Relaxed structures: P-4m2 Si3Ge(112) [diamond structure (110)] on F-43m GaN(110)

1 cell of Si3Ge(112) on 3 of GaN(110), with [1-10] along [1-1-2]; the film is strained by +0.7% and +0.4% in the plane and −0.2% along its normal. The learned potential PET-MAD placed the film on the substrate, for up to three pairs of terminations. DFT then relaxed up to 6 Å on each side of the interface, with the rest of the substrate held and the rest of the film rigid, and the same atoms of each slab alone.

The strained slab of P-4m2 Si3Ge(112) [diamond structure (110)] alone (Ge12H4Si36), relaxed in r2SCAN+rVV10:
52
Lattice="3.1795 4.4965 0 -6.359 4.4965 0 0 0 36" pbc="T T F"
Ge -2.276 8.142 6.613
Si 0.838 5.718 6.876
Si -1.4 6.059 7.449
Si 1.837 3.696 7.474
Si -1.572 2.303 8.823
Si 0.779 2.236 8.918
Si -4.854 4.49 8.864
Ge -2.454 4.527 8.883
Si 1.594 3.415 10.823
Si -1.615 5.683 10.845
Ge 0.79 5.687 10.804
Si -2.401 7.908 10.825
Si -1.626 2.32 12.779
Ge 0.776 2.276 12.773
Si -4.763 4.513 12.755
Si -2.401 4.548 12.762
Si 1.546 3.449 14.714
Si -1.591 5.642 14.689
Si 0.771 5.677 14.696
Ge -2.411 7.902 14.707
Si -1.598 2.275 16.623
Si 0.764 2.31 16.63
Ge -2.418 4.535 16.642
Si -4.82 4.578 16.648
Si 1.574 3.404 18.558
Si -1.648 5.708 18.582
Ge 0.754 5.664 18.576
Si -2.423 7.936 18.565
Si -1.655 2.341 20.517
Ge 0.746 2.297 20.51
Si -4.793 4.534 20.492
Si -2.431 4.569 20.499
Si -1.621 5.663 22.426
Si 0.742 5.698 22.433
Ge -2.441 7.923 22.445
Si 1.517 3.47 22.451
Si -1.618 2.299 24.349
Si 0.744 2.324 24.36
Si -4.836 4.59 24.385
Ge -2.436 4.553 24.378
Si 1.56 3.425 26.279
Si -1.648 5.718 26.314
Ge 0.751 5.685 26.31
Si -2.44 7.939 26.285
Ge 0.746 2.29 28.206
Si -1.63 2.371 28.222
Si -4.805 4.548 28.189
Si -2.457 4.565 28.192
H -2.136 1.669 29.441
H -5.297 3.849 29.416
H -1.996 5.267 29.43
H 1.281 3.007 29.458
